Relaxed structures: P6/mmm MgB2(0001) on Pm-3m Ti3InN(111)

4 cells of MgB2(0001) on 1 of Ti3InN(111), with [2-1-10] along [10-1]; the film is strained by −3.7% and −3.7% in the plane and +0.4% along its normal. The learned potential PET-MAD placed the film on the substrate, for up to three pairs of terminations. DFT then relaxed up to 6 Å on each side of the interface, with the rest of the substrate held and the rest of the film rigid, and the same atoms of each slab alone.

The interface (32 B, 5 In, 16 Mg, 5 N and 15 Ti atoms), relaxed in r2SCAN+rVV10:
73
Lattice="5.9093 0 0 -2.9547 5.1177 0 0 0 38.4" pbc="T T F"
N 0.002 0.005 7.01
Ti 1.501 0.871 7.792
Ti 4.408 0.872 7.788
Ti 2.956 3.39 7.786
In 0.003 3.419 7.896
N 2.956 1.711 9.071
In 0.004 0.008 10.327
Ti 2.959 0.003 10.287
Ti -1.474 2.563 10.281
Ti 1.478 2.565 10.291
N 0 3.414 11.484
Ti 0 1.706 12.691
In 2.955 1.706 12.691
Ti -1.477 4.265 12.691
Ti 1.477 4.265 12.691
N 2.951 5.117 13.914
Ti 1.498 0.867 15.074
Ti 4.396 0.867 15.073
Ti 2.947 3.377 15.073
In -0.007 3.41 15.206
N 2.946 1.704 16.338
In 2.948 5.113 17.327
Ti 2.947 0.046 17.645
Ti 1.514 2.528 17.645
Ti 4.38 2.528 17.646
B -0.006 1.715 19.247
B -0.006 3.406 19.238
B -1.472 4.252 19.244
B 1.459 4.252 19.247
B 1.479 0.854 19.256
B 4.415 0.853 19.254
B 2.947 1.701 19.325
B 2.947 3.396 19.256
Mg 2.948 5.112 21.042
Mg 1.468 2.554 21.061
Mg 4.428 2.555 21.06
Mg -0.007 5.109 21.06
B 1.482 0.842 22.809
B 4.434 0.842 22.809
B -0.016 1.706 22.805
B 2.938 1.706 22.822
B 0.003 3.4 22.817
B 2.958 3.399 22.809
B -1.493 4.264 22.806
B 1.461 4.264 22.805
Mg 1.471 2.553 24.585
Mg 4.426 2.553 24.585
Mg -0.006 5.112 24.585
Mg 2.948 5.112 24.585
B 1.471 0.847 26.337
B 4.426 0.847 26.337
B -0.006 1.7 26.337
B 2.948 1.7 26.337
B -0.006 3.406 26.337
B 2.948 3.406 26.337
B -1.484 4.259 26.337
B 1.471 4.259 26.337
Mg 1.472 2.556 28.05
Mg 4.426 2.556 28.05
Mg -0.006 5.114 28.05
Mg 2.949 5.114 28.05
B 1.473 0.847 29.798
B 4.428 0.847 29.798
B -0.005 1.7 29.798
B 2.949 1.7 29.798
B -0.004 3.405 29.798
B 2.95 3.405 29.798
B -1.483 4.259 29.798
B 1.472 4.259 29.798
Mg 1.472 2.554 31.51
Mg 4.427 2.554 31.51
Mg -0.005 5.113 31.51
Mg 2.95 5.113 31.51

The strained slab of P6/mmm MgB2(0001) alone (32 B and 16 Mg atoms), relaxed in r2SCAN+rVV10:
48
Lattice="5.9093 0 0 -2.9547 5.1177 0 0 0 25.6" pbc="T T F"
B 1.464 0.85 6.624
B 4.418 0.849 6.624
B 0.002 1.695 6.624
B 2.957 1.695 6.625
B -0.014 3.409 6.625
B 2.941 3.409 6.625
B -1.475 4.254 6.625
B 1.48 4.254 6.625
Mg 1.471 2.551 8.356
Mg 4.426 2.552 8.356
Mg -0.006 5.111 8.356
Mg 2.949 5.111 8.356
B 1.48 0.84 10.159
B 4.435 0.84 10.159
B -0.015 1.703 10.159
B 2.94 1.703 10.159
B 0.003 3.399 10.159
B 2.957 3.399 10.159
B -1.492 4.262 10.159
B 1.462 4.262 10.159
Mg 1.471 2.551 11.935
Mg 4.426 2.551 11.935
Mg -0.006 5.11 11.935
Mg 2.948 5.11 11.935
B 1.471 0.845 13.687
B 4.426 0.845 13.687
B -0.006 1.698 13.687
B 2.948 1.698 13.687
B -0.006 3.404 13.687
B 2.948 3.404 13.687
B -1.484 4.257 13.687
B 1.471 4.257 13.687
Mg 1.472 2.554 15.401
Mg 4.426 2.554 15.401
Mg -0.006 5.112 15.401
Mg 2.949 5.112 15.401
B 1.473 0.845 17.148
B 4.428 0.845 17.148
B -0.005 1.698 17.149
B 2.949 1.698 17.149
B -0.004 3.404 17.148
B 2.95 3.404 17.148
B -1.483 4.257 17.149
B 1.472 4.257 17.149
Mg 1.472 2.552 18.861
Mg 4.427 2.552 18.861
Mg -0.005 5.111 18.861
Mg 2.95 5.111 18.861
